Relaxed structures: Fm-3m HfO2(111) on Fm-3m NaF(100)

7 cells of HfO2(111) on 8 of NaF(100), with [1-21] along [011]; the film is strained by +4.2% and +3.1% in the plane and −3.9% along its normal. The learned potential PET-MAD placed the film on the substrate, for up to three pairs of terminations. DFT then relaxed up to 6 Å on each side of the interface, with the rest of the substrate held and the rest of the film rigid, and the same atoms of each slab alone.

The interface (64 F, 49 Hf, 64 Na and 98 O atoms), relaxed in r2SCAN+rVV10:
275
Lattice="-6.4288 0 0 -3.2144 -12.8575 0 0 0 50.4" pbc="T T F"
F -6.427 -9.645 6.917
F -3.212 -9.645 6.917
F -6.427 -6.431 6.917
F -3.212 -6.431 6.917
F -6.427 -3.216 6.917
F -3.212 -3.216 6.917
F -6.427 -0.002 6.917
F -3.212 -0.002 6.917
Na -8.035 -11.253 6.953
Na -4.821 -11.253 6.953
Na -8.035 -8.039 6.953
Na -4.821 -8.039 6.953
Na -4.821 -4.824 6.953
Na -1.607 -4.824 6.953
Na -4.821 -1.61 6.953
Na -1.607 -1.61 6.953
Na -9.637 -12.855 9.228
Na -6.423 -12.855 9.228
F -8.028 -11.247 9.234
F -4.814 -11.247 9.234
Na -6.423 -9.64 9.228
Na -3.209 -9.64 9.228
F -8.028 -8.032 9.234
F -4.814 -8.032 9.234
Na -6.423 -6.426 9.228
Na -3.209 -6.426 9.228
F -4.814 -4.818 9.234
F -1.6 -4.818 9.234
Na -6.423 -3.212 9.228
Na -3.209 -3.212 9.228
F -4.814 -1.603 9.234
F -1.6 -1.603 9.234
Na -8.036 -11.25 11.522
Na -4.822 -11.25 11.522
F -6.429 -9.643 11.522
F -3.214 -9.643 11.522
Na -8.036 -8.036 11.522
Na -4.822 -8.036 11.522
F -6.429 -6.429 11.522
F -3.214 -6.429 11.522
Na -4.822 -4.822 11.522
Na -1.607 -4.822 11.522
F -6.429 -3.214 11.522
F -3.214 -3.214 11.522
Na -4.822 -1.607 11.522
Na -1.607 -1.607 11.522
F -3.214 0 11.522
F 0 0 11.522
F -8.036 -11.25 13.795
F -4.822 -11.25 13.795
Na -6.429 -9.643 13.795
Na -3.214 -9.643 13.795
F -8.036 -8.036 13.795
F -4.822 -8.036 13.795
Na -6.429 -6.429 13.795
Na -3.214 -6.429 13.795
F -4.822 -4.822 13.795
F -1.607 -4.822 13.795
Na -6.429 -3.214 13.795
Na -3.214 -3.214 13.795
F -4.822 -1.607 13.795
F -1.607 -1.607 13.795
Na -3.214 0 13.795
Na 0 0 13.795
Na -8.036 -11.25 16.068
Na -4.822 -11.25 16.068
F -6.429 -9.643 16.068
F -3.214 -9.643 16.068
Na -8.036 -8.036 16.068
Na -4.822 -8.036 16.068
F -6.429 -6.429 16.068
F -3.214 -6.429 16.068
Na -4.822 -4.822 16.068
Na -1.607 -4.822 16.068
F -6.429 -3.214 16.068
F -3.214 -3.214 16.068
Na -4.822 -1.607 16.068
Na -1.607 -1.607 16.068
F -3.214 0 16.068
F 0 0 16.068
F -4.82 -11.259 18.349
F -4.811 -8.05 18.35
Na -6.414 -6.429 18.347
F -1.605 -4.82 18.334
F -8.035 -11.244 18.375
Na -6.424 -9.638 18.351
Na -3.217 -9.645 18.365
F -8.042 -8.04 18.35
Na -3.227 -6.419 18.356
F -4.822 -4.817 18.35
Na -6.418 -3.208 18.361
Na -3.225 -3.21 18.367
F -4.82 -1.589 18.367
F -1.608 -1.601 18.368
Na -6.424 -0.008 18.364
Na -3.219 -0.007 18.375
Na -4.821 -11.285 20.582
F -6.367 -9.653 20.647
Na -8.043 -7.997 20.601
F -6.37 -6.461 20.61
F -3.259 -6.418 20.65
Na -1.586 -4.829 20.574
F -6.38 -3.193 20.636
F -6.425 -12.848 20.728
F -3.217 -12.832 20.692
Na -8.036 -11.234 20.66
F -3.267 -9.655 20.726
Na -4.798 -8.024 20.654
Na -4.842 -4.822 20.686
F -3.262 -3.202 20.652
Na -4.832 -1.584 20.695
Na -1.597 -1.628 20.669
F -8.003 -7.917 22.742
F -1.509 -4.856 22.682
F -8.041 -11.182 22.846
F -1.56 -1.639 22.847
Na -6.502 -9.557 22.884
Na -3.153 -3.246 22.932
Na -6.434 -6.452 23.025
Na -6.473 -3.257 23.029
Na -9.583 -12.839 23.062
Na -3.032 -9.479 23.115
Na -3.13 -6.311 23.053
F -4.918 -4.901 23.205
Na -3.272 -0.135 23.178
F -4.739 -8.126 23.425
F -4.905 -1.607 23.35
F -4.839 -11.815 23.988
O -3.044 -4.255 24.874
O -6.354 -9.806 24.995
O -2.686 -8.621 25.349
O -6.139 -6.588 25.313
O -6.129 -3.142 25.331
O -8.893 -12.296 25.37
O -3.017 -1.162 25.392
Hf -4.803 -4.809 25.732
Hf -4.989 -8.501 25.83
Hf -5.035 -1.375 25.836
Hf -8.061 -10.396 25.95
Hf -4.888 -12.302 26.036
Hf -1.893 -3.027 26.074
Hf -8.046 -6.91 26.175
O -3.702 -6.484 26.375
O -4.142 -10.437 26.492
O -0.741 -1.198 26.578
O -1.272 -4.893 26.715
O -6.712 -11.785 26.766
O -3.943 -3.129 26.817
O -6.928 -8.46 26.898
O -5.258 -5.078 27.829
O -4.612 -8.425 27.89
O -4.977 -1.048 27.892
O -8.356 -10.342 27.997
O -4.782 -12.252 28.224
O -1.85 -6.766 28.231
O -1.688 -2.91 28.191
Hf -3.941 -10.289 28.683
Hf -4.042 -6.584 28.681
Hf -7.153 -4.844 28.705
Hf -7.112 -12.163 28.774
Hf -3.848 -2.899 28.847
Hf -0.541 -1.12 28.751
Hf -7.309 -8.555 28.896
O -6.081 -10.293 29.359
O -2.971 -4.782 29.367
O -5.923 -3.017 29.405
O -2.95 -1.133 29.445
O -9.116 -12.226 29.496
O -2.821 -8.619 29.541
O -6.051 -6.764 29.458
O -7.128 -12.184 30.924
O -3.913 -10.348 30.924
O -7.128 -8.511 30.924
O -3.913 -6.674 30.924
O -7.128 -4.837 30.924
O -3.913 -3 30.924
O -0.699 -1.164 30.924
Hf -9.268 -12.183 31.588
Hf -6.053 -10.346 31.588
Hf -2.839 -8.509 31.588
Hf -6.053 -6.672 31.588
Hf -2.839 -4.836 31.588
Hf -6.053 -2.999 31.588
Hf -2.839 -1.162 31.588
O -4.982 -12.184 32.253
O -8.197 -10.348 32.253
O -4.982 -8.511 32.253
O -1.768 -6.674 32.253
O -4.982 -4.837 32.253
O -1.768 -3 32.253
O -4.982 -1.163 32.253
O -9.271 -12.184 33.721
O -6.056 -10.348 33.721
O -2.842 -8.511 33.721
O -6.056 -6.674 33.721
O -2.842 -4.837 33.721
O -6.056 -3 33.721
O -2.842 -1.164 33.721
Hf -4.982 -12.183 34.385
Hf -8.196 -10.346 34.385
Hf -4.982 -8.509 34.385
Hf -1.768 -6.672 34.385
Hf -4.982 -4.836 34.385
Hf -1.768 -2.999 34.385
Hf -4.982 -1.162 34.385
O -7.125 -12.184 35.049
O -3.911 -10.348 35.049
O -7.125 -8.511 35.049
O -3.911 -6.674 35.049
O -7.125 -4.837 35.049
O -3.911 -3 35.049
O -0.697 -1.163 35.049
O -4.985 -12.184 36.518
O -8.199 -10.348 36.518
O -4.985 -8.511 36.518
O -1.77 -6.674 36.518
O -4.985 -4.837 36.518
O -1.77 -3 36.518
O -4.985 -1.164 36.518
Hf -7.125 -12.183 37.182
Hf -3.91 -10.346 37.182
Hf -7.125 -8.509 37.182
Hf -3.91 -6.672 37.182
Hf -7.125 -4.836 37.182
Hf -3.91 -2.999 37.182
Hf -0.696 -1.162 37.182
O -9.268 -12.184 37.846
O -6.054 -10.348 37.846
O -2.84 -8.511 37.846
O -6.054 -6.674 37.846
O -2.84 -4.837 37.846
O -6.054 -3 37.846
O -2.84 -1.163 37.846
O -7.135 -12.185 39.327
O -3.921 -10.348 39.327
O -7.135 -8.511 39.327
O -3.921 -6.675 39.327
O -7.135 -4.838 39.327
O -3.921 -3.001 39.327
O -0.706 -1.164 39.327
Hf -9.291 -12.184 39.993
Hf -6.076 -10.347 39.993
Hf -2.862 -8.51 39.993
Hf -6.076 -6.673 39.993
Hf -2.862 -4.836 39.993
Hf -6.076 -2.999 39.993
Hf -2.862 -1.163 39.993
O -4.993 -12.184 40.681
O -8.207 -10.348 40.681
O -4.993 -8.511 40.681
O -1.778 -6.674 40.681
O -4.993 -4.837 40.681
O -1.778 -3.001 40.681
O -4.993 -1.164 40.681
O -9.313 -12.187 42.082
O -6.098 -10.35 42.082
O -2.884 -8.513 42.082
O -6.098 -6.676 42.082
O -2.884 -4.839 42.082
O -6.098 -3.003 42.082
O -2.884 -1.166 42.082
Hf -4.934 -12.188 42.761
Hf -8.148 -10.351 42.761
Hf -4.934 -8.514 42.761
Hf -1.719 -6.677 42.761
Hf -4.934 -4.84 42.761
Hf -1.719 -3.003 42.761
Hf -4.934 -1.167 42.761
O -7.201 -12.186 43.491
O -3.987 -10.349 43.491
O -7.201 -8.512 43.491
O -3.987 -6.675 43.491
O -7.201 -4.838 43.491
O -3.987 -3.002 43.491
O -0.772 -1.165 43.491

The strained slab of Fm-3m HfO2(111) alone (49 Hf and 98 O atoms), relaxed in r2SCAN+rVV10:
147
Lattice="-6.4288 0 0 -3.2144 -12.8575 0 0 0 32" pbc="T T F"
O -3.071 -5.394 6.691
O -9.004 -12.205 6.996
O -5.727 -10.327 6.961
O -2.981 -8.587 7.138
O -5.958 -6.723 7.202
O -5.955 -2.877 7.21
O -2.9 -1.102 7.194
Hf -5.026 -8.564 7.738
Hf -4.727 -4.999 7.708
Hf -4.985 -1.082 7.711
Hf -1.833 -6.687 7.795
Hf -5.125 -12.107 7.89
Hf -8.372 -10.351 7.893
Hf -1.605 -2.794 7.952
O -7.187 -8.647 8.413
O -7.488 -4.791 8.384
O -3.598 -3.317 8.488
O -0.704 -1.007 8.506
O -7.04 -11.938 8.566
O -3.841 -10.537 8.589
O -3.765 -6.62 8.661
O -5.03 -8.566 9.82
O -5.163 -4.823 9.812
O -4.888 -1.179 9.752
O -8.001 -6.721 9.907
O -5.01 -12.198 10.022
O -8.244 -10.299 10.025
O -1.584 -2.923 9.99
Hf -7.142 -4.877 10.492
Hf -7.09 -12.199 10.644
Hf -7.115 -8.54 10.55
Hf -3.961 -3.033 10.568
Hf -0.667 -1.125 10.646
Hf -3.922 -10.328 10.651
Hf -3.989 -6.681 10.672
O -2.908 -4.854 11.191
O -9.223 -12.226 11.278
O -6.042 -10.341 11.299
O -2.918 -8.458 11.271
O -5.976 -6.703 11.31
O -5.936 -2.915 11.305
O -2.866 -1.187 11.282
O -7.124 -12.182 12.759
O -3.909 -10.346 12.759
O -7.124 -8.509 12.759
O -3.909 -6.672 12.759
O -7.124 -4.835 12.759
O -3.909 -2.998 12.759
O -0.695 -1.162 12.759
Hf -9.264 -12.181 13.423
Hf -6.049 -10.344 13.423
Hf -2.835 -8.507 13.423
Hf -6.049 -6.67 13.423
Hf -2.835 -4.834 13.423
Hf -6.049 -2.997 13.423
Hf -2.835 -1.16 13.423
O -4.978 -12.182 14.088
O -8.193 -10.346 14.088
O -4.978 -8.509 14.088
O -1.764 -6.672 14.088
O -4.978 -4.835 14.088
O -1.764 -2.998 14.088
O -4.978 -1.162 14.088
O -9.267 -12.182 15.556
O -6.052 -10.346 15.556
O -2.838 -8.509 15.556
O -6.052 -6.672 15.556
O -2.838 -4.835 15.556
O -6.052 -2.998 15.556
O -2.838 -1.162 15.556
Hf -4.978 -12.181 16.22
Hf -8.192 -10.344 16.22
Hf -4.978 -8.507 16.22
Hf -1.764 -6.67 16.22
Hf -4.978 -4.834 16.22
Hf -1.764 -2.997 16.22
Hf -4.978 -1.16 16.22
O -7.121 -12.182 16.884
O -3.907 -10.346 16.884
O -7.121 -8.509 16.884
O -3.907 -6.672 16.884
O -7.121 -4.835 16.884
O -3.907 -2.998 16.884
O -0.692 -1.162 16.884
O -4.981 -12.182 18.352
O -8.195 -10.346 18.352
O -4.981 -8.509 18.352
O -1.766 -6.672 18.352
O -4.981 -4.835 18.352
O -1.766 -2.998 18.352
O -4.981 -1.162 18.352
Hf -7.121 -12.181 19.017
Hf -3.906 -10.344 19.017
Hf -7.121 -8.507 19.017
Hf -3.906 -6.67 19.017
Hf -7.121 -4.834 19.017
Hf -3.906 -2.997 19.017
Hf -0.692 -1.16 19.017
O -9.264 -12.182 19.681
O -6.05 -10.346 19.681
O -2.835 -8.509 19.681
O -6.05 -6.672 19.681
O -2.835 -4.835 19.681
O -6.05 -2.998 19.681
O -2.835 -1.162 19.681
O -7.131 -12.183 21.162
O -3.916 -10.346 21.162
O -7.131 -8.509 21.162
O -3.916 -6.673 21.162
O -7.131 -4.836 21.162
O -3.916 -2.999 21.162
O -0.702 -1.162 21.162
Hf -9.287 -12.182 21.828
Hf -6.072 -10.345 21.828
Hf -2.858 -8.508 21.828
Hf -6.072 -6.671 21.828
Hf -2.858 -4.834 21.828
Hf -6.072 -2.998 21.828
Hf -2.858 -1.161 21.828
O -4.989 -12.183 22.516
O -8.203 -10.346 22.516
O -4.989 -8.509 22.516
O -1.774 -6.672 22.516
O -4.989 -4.835 22.516
O -1.774 -2.999 22.516
O -4.989 -1.162 22.516
O -9.309 -12.185 23.917
O -6.094 -10.348 23.917
O -2.88 -8.511 23.917
O -6.094 -6.674 23.917
O -2.88 -4.838 23.917
O -6.094 -3.001 23.917
O -2.88 -1.164 23.917
Hf -4.929 -12.186 24.596
Hf -8.144 -10.349 24.596
Hf -4.929 -8.512 24.596
Hf -1.715 -6.675 24.596
Hf -4.929 -4.838 24.596
Hf -1.715 -3.002 24.596
Hf -4.929 -1.165 24.596
O -7.197 -12.184 25.326
O -3.983 -10.347 25.326
O -7.197 -8.51 25.326
O -3.983 -6.673 25.326
O -7.197 -4.837 25.326
O -3.983 -3 25.326
O -0.768 -1.163 25.326
